Relaxed structures from a DFT study of Ir(Me-amd)(CO)2 adsorbed on Al/Ir-terminated IrAl(110)

They can include metastable forms and reference structures, such as a clean host or a free molecule. Learned potentials proposed many of the starting structures, and made any amorphous part.

A slab (Al56C6H9Ir57N2O2), relaxed in rev-vdW-DF2 with the first 56 atoms held:
132
Lattice="14.7277 0 0 -4.9092 12.1497 0 0 0 25" pbc="T T F"
Al 3.682 0 6
Al 11.046 0 6
Ir 1.227 0.868 6
Ir 8.591 0.868 6
Al 6.137 1.736 6
Al 13.5 1.736 6
Ir 3.682 2.603 6
Ir 11.046 2.603 6
Al 1.227 3.471 6
Al 8.591 3.471 6
Ir -1.227 4.339 6
Ir 6.137 4.339 6
Al 3.682 5.207 6
Al 11.046 5.207 6
Ir 1.227 6.075 6
Ir 8.591 6.075 6
Al -1.227 6.943 6
Al 6.137 6.943 6
Ir 3.682 7.811 6
Ir 11.046 7.811 6
Al 1.227 8.678 6
Al 8.591 8.678 6
Ir -1.227 9.546 6
Ir 6.137 9.546 6
Al -3.682 10.414 6
Al 3.682 10.414 6
Ir 1.227 11.282 6
Ir 8.591 11.282 6
Al 0 0 8.126
Al 7.364 0 8.126
Ir 4.909 0.868 8.126
Ir 12.273 0.868 8.126
Al 2.455 1.736 8.126
Al 9.819 1.736 8.126
Ir 0 2.603 8.126
Ir 7.364 2.603 8.126
Al 4.909 3.471 8.126
Al 12.273 3.471 8.126
Ir 2.455 4.339 8.126
Ir 9.819 4.339 8.126
Al 0 5.207 8.126
Al 7.364 5.207 8.126
Ir -2.455 6.075 8.126
Ir 4.909 6.075 8.126
Al 2.455 6.943 8.126
Al 9.819 6.943 8.126
Ir 0 7.811 8.126
Ir 7.364 7.811 8.126
Al -2.455 8.678 8.126
Al 4.909 8.678 8.126
Ir 2.455 9.546 8.126
Ir 9.819 9.546 8.126
Al 0 10.414 8.126
Al 7.364 10.414 8.126
Ir -2.455 11.282 8.126
Ir 4.909 11.282 8.126
Ir 1.218 0.872 10.19
Ir 8.593 0.872 10.196
Ir 3.681 2.604 10.186
Ir 11.046 2.608 10.193
Ir -1.23 4.346 10.195
Ir 6.144 4.338 10.189
Ir 1.202 6.119 10.236
Ir 8.592 6.083 10.193
Al 6.14 6.947 10.249
Ir 3.649 7.849 10.236
Ir 11.045 7.812 10.197
Ir -1.211 9.509 10.229
Ir 6.128 9.55 10.195
Ir 1.256 11.256 10.229
Ir 8.584 11.28 10.193
Al 3.677 0.005 10.264
Al 11.047 0.006 10.258
Al 6.138 1.744 10.258
Al 13.495 1.735 10.271
Al 1.221 3.468 10.251
Al 8.595 3.478 10.27
Al 3.685 5.203 10.263
Al 11.041 5.209 10.258
Al -1.238 6.938 10.293
Al 1.225 8.682 10.27
Al 8.588 8.681 10.269
Al -3.69 10.416 10.257
Al 3.689 10.425 10.291
Ir 4.91 0.908 12.263
Ir 12.254 0.866 12.274
Ir -0.008 2.603 12.274
Ir 7.362 2.622 12.274
Ir 2.435 4.298 12.255
Ir 9.829 4.357 12.273
Ir 4.958 6.077 12.255
Ir 12.241 6.062 12.277
Ir 7.359 7.811 12.272
Ir 9.807 9.564 12.273
Ir -2.496 11.298 12.262
Ir 4.93 11.311 12.276
Al -0.027 5.189 12.435
Al 2.532 6.837 12.417
Al 4.93 8.698 12.432
Al -0.08 10.522 12.427
Al 14.7 0.015 12.521
Al 7.375 0.069 12.477
Al 2.446 1.724 12.513
Al 9.819 1.77 12.522
Al 4.905 3.494 12.5
Al 12.265 3.452 12.517
Al 7.389 5.21 12.519
Al 9.795 6.957 12.52
Ir -0.033 7.889 12.466
Al -2.519 8.69 12.475
Ir 2.392 9.609 12.463
Al 7.371 10.416 12.514
C -0.192 8.091 14.436
C 2.237 9.84 14.427
Ir 1.844 7.827 14.551
H 0.872 4.386 15.324
H 5.428 7.677 15.328
O -0.941 8.235 15.347
O 2.331 10.6 15.336
N 1.645 6.275 15.884
N 3.386 7.538 15.873
H -0.305 5.55 15.999
H 4.675 9.173 15.955
C 0.727 5.181 16.08
C 4.708 8.08 16.066
C 2.871 6.421 16.393
H 4.124 4.739 16.735
H 0.848 4.737 17.081
H 5.083 7.857 17.078
C 3.561 5.484 17.321
H 2.843 4.945 17.951
H 4.273 6.015 17.964

A slab (Al56C6H9Ir57N2O2), relaxed in rev-vdW-DF2 with the first 56 atoms held:
132
Lattice="14.7277 0 0 -4.9092 12.1497 0 0 0 25" pbc="T T F"
Al 3.682 0 6
Al 11.046 0 6
Ir 1.227 0.868 6
Ir 8.591 0.868 6
Al 6.137 1.736 6
Al 13.5 1.736 6
Ir 3.682 2.603 6
Ir 11.046 2.603 6
Al 1.227 3.471 6
Al 8.591 3.471 6
Ir -1.227 4.339 6
Ir 6.137 4.339 6
Al 3.682 5.207 6
Al 11.046 5.207 6
Ir 1.227 6.075 6
Ir 8.591 6.075 6
Al -1.227 6.943 6
Al 6.137 6.943 6
Ir 3.682 7.811 6
Ir 11.046 7.811 6
Al 1.227 8.678 6
Al 8.591 8.678 6
Ir -1.227 9.546 6
Ir 6.137 9.546 6
Al -3.682 10.414 6
Al 3.682 10.414 6
Ir 1.227 11.282 6
Ir 8.591 11.282 6
Al 0 0 8.126
Al 7.364 0 8.126
Ir 4.909 0.868 8.126
Ir 12.273 0.868 8.126
Al 2.455 1.736 8.126
Al 9.819 1.736 8.126
Ir 0 2.603 8.126
Ir 7.364 2.603 8.126
Al 4.909 3.471 8.126
Al 12.273 3.471 8.126
Ir 2.455 4.339 8.126
Ir 9.819 4.339 8.126
Al 0 5.207 8.126
Al 7.364 5.207 8.126
Ir -2.455 6.075 8.126
Ir 4.909 6.075 8.126
Al 2.455 6.943 8.126
Al 9.819 6.943 8.126
Ir 0 7.811 8.126
Ir 7.364 7.811 8.126
Al -2.455 8.678 8.126
Al 4.909 8.678 8.126
Ir 2.455 9.546 8.126
Ir 9.819 9.546 8.126
Al 0 10.414 8.126
Al 7.364 10.414 8.126
Ir -2.455 11.282 8.126
Ir 4.909 11.282 8.126
Ir 1.221 0.854 10.172
Ir 8.593 0.87 10.196
Al 13.486 1.733 10.246
Ir 3.661 2.648 10.233
Ir 11.054 2.612 10.205
Ir 6.136 4.343 10.201
Ir -1.241 4.355 10.244
Ir 1.253 6.041 10.232
Ir 8.593 6.065 10.195
Ir 3.685 7.803 10.199
Ir 11.061 7.77 10.207
Al 1.245 8.69 10.236
Ir 6.134 9.543 10.194
Ir -1.229 9.553 10.181
Ir 1.23 11.283 10.19
Ir 8.585 11.277 10.19
Al 3.685 0.004 10.262
Al 11.041 0.002 10.259
Al 6.14 1.741 10.258
Al 1.216 3.462 10.254
Al 8.592 3.465 10.269
Al 3.683 5.21 10.316
Al 11.051 5.192 10.303
Al 6.136 6.94 10.258
Al -1.227 6.954 10.292
Al 8.587 8.673 10.264
Al -3.686 10.405 10.251
Al 3.684 10.415 10.269
Ir 0.059 7.915 12.249
Ir 4.931 0.882 12.26
Ir 12.273 0.871 12.254
Ir 0.058 2.53 12.253
Ir 7.362 2.589 12.279
Ir 9.811 4.307 12.284
Ir 4.935 6.091 12.288
Ir 7.338 7.807 12.272
Ir 2.454 9.559 12.274
Ir 9.811 9.55 12.261
Ir -2.452 11.261 12.264
Ir 4.915 11.286 12.269
Al 2.484 1.639 12.446
Al -0.065 5.388 12.365
Ir 12.193 6.139 12.426
Al 9.746 6.954 12.447
Al -2.441 8.714 12.411
Al 9.824 1.728 12.498
Al 4.938 3.48 12.498
Ir 2.408 4.245 12.484
Al 7.377 5.191 12.518
Al 2.495 6.963 12.48
Al 4.9 8.704 12.522
Al 7.361 10.411 12.498
Al 0.017 10.473 12.538
Al 2.466 12.144 12.522
Al 9.822 12.13 12.483
Al 12.365 3.48 12.722
C 2.345 3.824 14.444
Ir 0.302 4.116 14.374
N 12.195 6.005 14.566
N 12.83 3.754 14.693
H 13.149 1.694 14.891
H -1.993 8.003 14.85
H 11.001 7.679 15.124
C 12.319 4.915 15.285
C -2.71 7.281 15.271
O 3.024 3.495 15.361
C 12.707 2.505 15.485
H 11.65 2.25 15.665
C 0.469 5.42 15.716
H -2.487 7.213 16.342
H 13.24 2.571 16.445
O 0.545 6.3 16.47
C 11.93 4.849 16.737
H 11.346 3.938 16.914
H 11.314 5.697 17.042
H -1.91 4.801 17.388

A slab (Al56C6H9Ir57N2O2), relaxed in rev-vdW-DF2 with the first 56 atoms held:
132
Lattice="14.7277 0 0 -4.9092 12.1497 0 0 0 25" pbc="T T F"
Al 3.682 0 6
Al 11.046 0 6
Ir 1.227 0.868 6
Ir 8.591 0.868 6
Al 6.137 1.736 6
Al 13.5 1.736 6
Ir 3.682 2.603 6
Ir 11.046 2.603 6
Al 1.227 3.471 6
Al 8.591 3.471 6
Ir -1.227 4.339 6
Ir 6.137 4.339 6
Al 3.682 5.207 6
Al 11.046 5.207 6
Ir 1.227 6.075 6
Ir 8.591 6.075 6
Al -1.227 6.943 6
Al 6.137 6.943 6
Ir 3.682 7.811 6
Ir 11.046 7.811 6
Al 1.227 8.678 6
Al 8.591 8.678 6
Ir -1.227 9.546 6
Ir 6.137 9.546 6
Al -3.682 10.414 6
Al 3.682 10.414 6
Ir 1.227 11.282 6
Ir 8.591 11.282 6
Al 0 0 8.126
Al 7.364 0 8.126
Ir 4.909 0.868 8.126
Ir 12.273 0.868 8.126
Al 2.455 1.736 8.126
Al 9.819 1.736 8.126
Ir 0 2.603 8.126
Ir 7.364 2.603 8.126
Al 4.909 3.471 8.126
Al 12.273 3.471 8.126
Ir 2.455 4.339 8.126
Ir 9.819 4.339 8.126
Al 0 5.207 8.126
Al 7.364 5.207 8.126
Ir -2.455 6.075 8.126
Ir 4.909 6.075 8.126
Al 2.455 6.943 8.126
Al 9.819 6.943 8.126
Ir 0 7.811 8.126
Ir 7.364 7.811 8.126
Al -2.455 8.678 8.126
Al 4.909 8.678 8.126
Ir 2.455 9.546 8.126
Ir 9.819 9.546 8.126
Al 0 10.414 8.126
Al 7.364 10.414 8.126
Ir -2.455 11.282 8.126
Ir 4.909 11.282 8.126
Ir 1.256 0.841 10.229
Ir 8.584 0.866 10.193
Ir 3.683 2.607 10.196
Ir 11.036 2.608 10.19
Ir -1.228 4.34 10.186
Ir 6.136 4.343 10.193
Ir 1.234 6.074 10.189
Ir 8.589 6.082 10.195
Ir 3.683 7.819 10.193
Ir 11.021 7.854 10.236
Al 1.231 8.682 10.249
Ir 6.136 9.548 10.197
Ir -1.26 9.584 10.236
Ir 8.607 11.245 10.229
Ir 1.218 11.286 10.195
Al 3.689 0.01 10.291
Al 11.038 0.003 10.257
Al 6.137 1.741 10.258
Al 13.496 1.741 10.264
Al 1.229 3.48 10.258
Al 8.585 3.47 10.271
Al 3.685 5.214 10.27
Al 11.039 5.204 10.251
Al -1.224 6.939 10.263
Al 6.132 6.945 10.258
Al 8.58 8.674 10.293
Al -3.684 10.418 10.27
Al 3.679 10.417 10.269
Ir 4.93 0.897 12.276
Ir 12.232 0.884 12.262
Ir 0.001 2.644 12.263
Ir 7.345 2.601 12.274
Ir 9.811 4.339 12.275
Ir 2.453 4.357 12.274
Ir 12.253 6.033 12.255
Ir 4.92 6.093 12.273
Ir 0.049 7.813 12.254
Ir 7.331 7.798 12.277
Ir 2.45 9.547 12.272
Ir 4.898 11.3 12.273
Al 14.648 0.109 12.427
Al 9.792 6.924 12.435
Al -2.377 8.572 12.416
Al 0.022 10.434 12.433
Al 7.371 0.002 12.514
Al 2.466 1.804 12.478
Al 9.791 1.75 12.521
Al 4.91 3.506 12.522
Al 12.264 3.459 12.514
Al -0.004 5.229 12.5
Al 7.355 5.188 12.517
Al 2.48 6.946 12.519
Al 4.886 8.693 12.52
Ir 9.785 9.626 12.465
Al 7.299 10.426 12.475
Ir -2.516 11.344 12.464
C 9.624 9.836 14.433
C -2.664 11.57 14.43
Ir -3.07 9.559 14.55
O 2.346 0.178 15.339
H 10.637 6.133 15.316
H 0.509 9.395 15.33
O 8.876 9.987 15.343
N 11.445 8.006 15.878
N -1.531 9.256 15.874
H 9.484 7.314 16.006
H -0.235 10.884 15.983
C 10.511 6.927 16.077
C -0.207 9.789 16.076
C -2.058 8.144 16.395
H -0.816 6.456 16.749
H 10.633 6.477 17.074
H 0.169 9.547 17.082
C -1.382 7.204 17.33
H -2.108 6.669 17.953
H -0.673 7.732 17.98

A slab (Al56C6H9Ir57N2O2), relaxed in rev-vdW-DF2 with the first 56 atoms held:
132
Lattice="14.7277 0 0 -4.9092 12.1497 0 0 0 25" pbc="T T F"
Al 3.682 0 6
Al 11.046 0 6
Ir 1.227 0.868 6
Ir 8.591 0.868 6
Al 6.137 1.736 6
Al 13.5 1.736 6
Ir 3.682 2.603 6
Ir 11.046 2.603 6
Al 1.227 3.471 6
Al 8.591 3.471 6
Ir -1.227 4.339 6
Ir 6.137 4.339 6
Al 3.682 5.207 6
Al 11.046 5.207 6
Ir 1.227 6.075 6
Ir 8.591 6.075 6
Al -1.227 6.943 6
Al 6.137 6.943 6
Ir 3.682 7.811 6
Ir 11.046 7.811 6
Al 1.227 8.678 6
Al 8.591 8.678 6
Ir -1.227 9.546 6
Ir 6.137 9.546 6
Al -3.682 10.414 6
Al 3.682 10.414 6
Ir 1.227 11.282 6
Ir 8.591 11.282 6
Al 0 0 8.126
Al 7.364 0 8.126
Ir 4.909 0.868 8.126
Ir 12.273 0.868 8.126
Al 2.455 1.736 8.126
Al 9.819 1.736 8.126
Ir 0 2.603 8.126
Ir 7.364 2.603 8.126
Al 4.909 3.471 8.126
Al 12.273 3.471 8.126
Ir 2.455 4.339 8.126
Ir 9.819 4.339 8.126
Al 0 5.207 8.126
Al 7.364 5.207 8.126
Ir -2.455 6.075 8.126
Ir 4.909 6.075 8.126
Al 2.455 6.943 8.126
Al 9.819 6.943 8.126
Ir 0 7.811 8.126
Ir 7.364 7.811 8.126
Al -2.455 8.678 8.126
Al 4.909 8.678 8.126
Ir 2.455 9.546 8.126
Ir 9.819 9.546 8.126
Al 0 10.414 8.126
Al 7.364 10.414 8.126
Ir -2.455 11.282 8.126
Ir 4.909 11.282 8.126
Ir 1.198 0.895 10.229
Ir 8.598 0.869 10.193
Ir 3.666 2.64 10.229
Ir 11.055 2.6 10.196
Ir -1.195 4.301 10.236
Ir 6.138 4.337 10.197
Al 11.042 5.203 10.249
Ir 1.253 6.031 10.236
Ir 8.59 6.067 10.194
Ir 3.685 7.803 10.196
Ir 11.039 7.812 10.189
Ir -1.226 9.546 10.186
Ir 6.137 9.542 10.193
Ir 1.237 11.277 10.19
Ir 8.59 11.278 10.196
Al 6.145 1.733 10.257
Al 13.493 1.725 10.291
Al 1.229 3.468 10.271
Al 8.595 3.468 10.269
Al 3.694 5.212 10.292
Al -1.231 6.948 10.264
Al 6.141 6.941 10.257
Al 1.234 8.682 10.251
Al 8.588 8.671 10.27
Al -3.684 10.406 10.258
Al 3.687 10.415 10.272
Al -1.223 12.145 10.264
Al 6.136 12.144 10.258
Ir 12.253 0.838 12.276
Ir 4.951 0.852 12.262
Ir 7.375 2.585 12.273
Ir 9.824 4.34 12.274
Ir 4.943 6.088 12.277
Ir 12.219 6.072 12.254
Ir 7.352 7.793 12.273
Ir 0.022 7.857 12.254
Ir 2.461 9.546 12.276
Ir 9.821 9.528 12.275
Ir -2.455 11.242 12.263
Ir 4.928 11.285 12.274
Al 2.534 1.627 12.426
Al 12.251 3.452 12.437
Al -0.081 5.32 12.404
Al 2.482 6.962 12.438
Al 9.812 1.735 12.512
Ir 0.059 2.54 12.465
Al 4.975 3.459 12.475
Ir 2.494 4.261 12.465
Al 7.388 5.192 12.521
Al 9.791 6.94 12.522
Al -2.45 8.656 12.499
Al 4.916 8.698 12.516
Al 0.009 10.428 12.517
Al 7.364 10.379 12.521
Al 2.482 12.134 12.521
Al 9.808 12.081 12.478
C 0.209 2.334 14.429
C 2.638 4.052 14.429
Ir 0.608 4.347 14.538
O 0.121 1.591 15.354
H 11.965 3.733 15.408
O 3.368 3.887 15.354
H 2.283 7.351 15.403
N -0.95 4.684 15.832
N 0.81 5.929 15.831
C 12.626 3.932 16.267
C 1.898 6.773 16.259
C -0.328 5.671 16.486
H 12.921 2.964 16.704
H 2.728 6.176 16.671
H 12.046 4.495 17.014
H 1.565 7.489 17.026
C -0.813 6.36 17.715
H -0.47 7.401 17.737
H -1.909 6.355 17.756
H -0.434 5.856 18.618
